Relaxed crystal structures

Pd3Au7 (C2/m), relaxed in r2SCAN:
{"group": "C2/m", "cell": {"a": 14.585, "b": 4.098, "c": 5.718, "beta": 102.4}, "sites": [["Pd", "2a", 0, 0, 0], ["Pd", "4i", 0.2001, 0, 0.6028], ["Au", "2c", 0, 0, 0.5], ["Au", "4i", 0.2002, 0, 0.1056], ["Au", "4i", 0.398, 0, 0.6958], ["Au", "4i", 0.4002, 0, 0.1972]]}

Pd3Hg7 (Immm), relaxed in r2SCAN:
{"group": "Immm", "cell": {"a": 31.399, "b": 4.705, "c": 3.004}, "sites": [["Pd", "2a", 0, 0, 0], ["Pd", "4e", 0.1496, 0, 0], ["Hg", "2b", 0, 0.5, 0.5], ["Hg", "4f", 0.5751, 0.5, 0], ["Hg", "4e", 0.6505, 0, 0], ["Hg", "4f", 0.7271, 0.5, 0]]}

Pd3Hg7 (Im-3m), relaxed in r2SCAN:
{"group": "Im-3m", "cell": {"a": 9.573}, "sites": [["Pd", "12e", 0.3505, 0, 0], ["Hg", "12d", 0.25, 0, 0.5], ["Hg", "16f", 0.1614, 0.1614, 0.1614]]}

Pd3Au7 (C2/m), relaxed in r2SCAN:
{"group": "C2/m", "cell": {"a": 9.869, "b": 5.779, "c": 12.214, "beta": 106.72}, "sites": [["Pd", "2a", 0, 0, 0], ["Pd", "2b", 0, 0.5, 0], ["Pd", "4i", 0.3976, 0, 0.1995], ["Pd", "4i", 0.7989, 0, 0.3996], ["Au", "4e", 0.25, 0.25, 0], ["Au", "4i", 0.8983, 0, 0.1998], ["Au", "8j", 0.1466, 0.2518, 0.1976], ["Au", "4i", 0.2985, 0, 0.3988], ["Au", "8j", 0.0494, 0.2502, 0.3998]]}

Pd3Au7 (Cm), relaxed in r2SCAN:
{"group": "Cm", "cell": {"a": 9.92, "b": 5.777, "c": 12.132, "beta": 106.17}, "sites": [["Pd", "2a", 0.002, 0, 0.006], ["Au", "2a", 0.5032, 0, 0.0069], ["Au", "4b", 0.2525, 0.2516, 0.0081], ["Au", "2a", 0.4027, 0, 0.2052], ["Pd", "2a", 0.9033, 0, 0.2037], ["Pd", "4b", 0.1507, 0.248, 0.2031], ["Au", "2a", 0.7995, 0, 0.3983], ["Au", "2a", 0.2994, 0, 0.4013], ["Au", "4b", 0.0532, 0.2487, 0.4035], ["Pd", "2a", 0.2015, 0, 0.6036], ["Pd", "2a", 0.7015, 0, 0.6025], ["Au", "4b", 0.4508, 0.2507, 0.6021], ["Au", "2a", 0.602, 0, 0.8026], ["Au", "2a", 0.1021, 0, 0.8055], ["Au", "4b", 0.3508, 0.2509, 0.8032]]}

Pd3Hg7 (P21/m), relaxed in r2SCAN:
{"group": "P2_1/m", "cell": {"a": 8.987, "b": 6.504, "c": 16.627, "beta": 109.9}, "sites": [["Pd", "2e", 0.1705, 0.25, 0.0724], ["Pd", "2e", 0.016, 0.25, 0.2111], ["Pd", "2e", 0.8836, 0.25, 0.3551], ["Pd", "2e", 0.7506, 0.25, 0.4997], ["Pd", "2e", 0.6158, 0.25, 0.6432], ["Pd", "2e", 0.4797, 0.25, 0.7872], ["Hg", "4f", 0.9119, -0.0069, 0.0696], ["Hg", "4f", 0.4268, 0.0014, 0.0647], ["Hg", "4f", 0.7659, -0.0072, 0.2054], ["Hg", "4f", 0.2717, -0.0009, 0.2121], ["Hg", "4f", 0.6345, 0.0009, 0.3551], ["Hg", "4f", 0.1323, -0.0012, 0.3547], ["Hg", "2c", 0, 0, 0.5], ["Hg", "2d", 0.5, 0, 0.5]]}

Pd3Au7 (P-6), relaxed in r2SCAN:
{"group": "P-6", "cell": {"a": 7.538, "c": 23.814}, "sites": [["Pd", "1a", 0, 0, 0], ["Pd", "2g", 0, 0, 0.1987], ["Pd", "2g", 0, 0, 0.3986], ["Pd", "2h", "1/3", "2/3", 0.0993], ["Pd", "2h", "1/3", "2/3", 0.298], ["Pd", "6l", 0.4765, 0.0949, 0.0993], ["Pd", "6l", 0.4768, 0.0951, 0.2979], ["Au", "3j", 0.1414, 0.4293, 0], ["Au", "3j", 0.8555, 0.5713, 0], ["Au", "6l", 0.192, 0.2395, 0.0992], ["Au", "6l", 0.1414, 0.4294, 0.1986], ["Au", "6l", 0.8555, 0.5714, 0.1985], ["Au", "6l", 0.1917, 0.239, 0.2978], ["Au", "6l", 0.142, 0.4278, 0.3969], ["Au", "6l", 0.8567, 0.5723, 0.3969], ["Au", "1d", "1/3", "2/3", 0.5], ["Au", "3k", 0.4761, 0.0948, 0.5], ["Au", "3k", 0.1892, 0.2361, 0.5]]}

Pd3Au7 (P3), relaxed in r2SCAN:
{"group": "P3", "cell": {"a": 7.54, "c": 23.803}, "sites": [["Pd", "1a", 0, 0, 0], ["Pd", "1a", 0, 0, 0.1986], ["Pd", "1a", 0, 0, 0.3982], ["Pd", "1a", 0, 0, 0.8014], ["Pd", "1b", "1/3", "2/3", 0.0994], ["Pd", "1b", "1/3", "2/3", 0.2983], ["Pd", "1b", "1/3", "2/3", 0.4996], ["Pd", "1b", "1/3", "2/3", 0.7017], ["Pd", "1b", "1/3", "2/3", 0.9008], ["Pd", "3d", 0.4764, 0.095, 0.0994], ["Pd", "3d", 0.4769, 0.0953, 0.298], ["Pd", "3d", 0.4759, 0.0956, 0.702], ["Pd", "3d", 0.4766, 0.095, 0.9008], ["Au", "3d", 0.1413, 0.4294, 0.0001], ["Au", "3d", 0.8555, 0.5713, 0.0001], ["Au", "3d", 0.1919, 0.2396, 0.0993], ["Au", "3d", 0.1413, 0.4296, 0.1986], ["Au", "3d", 0.8556, 0.5715, 0.1985], ["Au", "3d", 0.1913, 0.2393, 0.2978], ["Au", "3d", 0.143, 0.4294, 0.3974], ["Au", "3d", 0.8558, 0.5725, 0.3966], ["Au", "3d", 0.4755, 0.0928, 0.4996], ["Au", "3d", 0.1911, 0.2394, 0.4986], ["Au", "1a", 0, 0, 0.6008], ["Au", "3d", 0.1436, 0.4309, 0.6019], ["Au", "3d", 0.8561, 0.5705, 0.6029], ["Au", "3d", 0.1926, 0.2409, 0.7026], ["Au", "3d", 0.1411, 0.4297, 0.8015], ["Au", "3d", 0.8554, 0.5715, 0.8017], ["Au", "3d", 0.1918, 0.2396, 0.9009]]}

Pd3Ga7 (Im-3m), relaxed in r2SCAN:
{"group": "Im-3m", "cell": {"a": 8.78}, "sites": [["Pd", "12e", 0.3437, 0, 0], ["Ga", "12d", 0.25, 0, 0.5], ["Ga", "16f", 0.1638, 0.1638, 0.1638]]}
